Relaxed surfaces of Ge3As2Se6 (R-3m)

Miller indices refer to the conventional cell with roughly a = 3.9 Å, c = 59.1 Å. A slab's termination, or an adsorbate's site, needn't be the most stable one. Unless it was free, the lattice is the bulk crystal's, which may come from another functional.

A (0001) slab (2 As, 3 Ge and 6 Se atoms), relaxed in r2SCAN+D4 with the first 5 atoms held:
11
Lattice="3.8679 0 0 -1.9339 3.3497 0 0 0 30.0416" pbc="T T F"
Ge 0 0 11.699
Se 1.934 1.117 13.376
Ge 0 2.233 15.021
Se 0 0 16.666
Ge 1.934 1.117 18.343
Se 0 0 6.964
As 1.934 1.117 8.336
Se 0 2.233 10.119
Se 0 2.233 19.922
As 0 0 21.706
Se 1.934 1.117 23.078
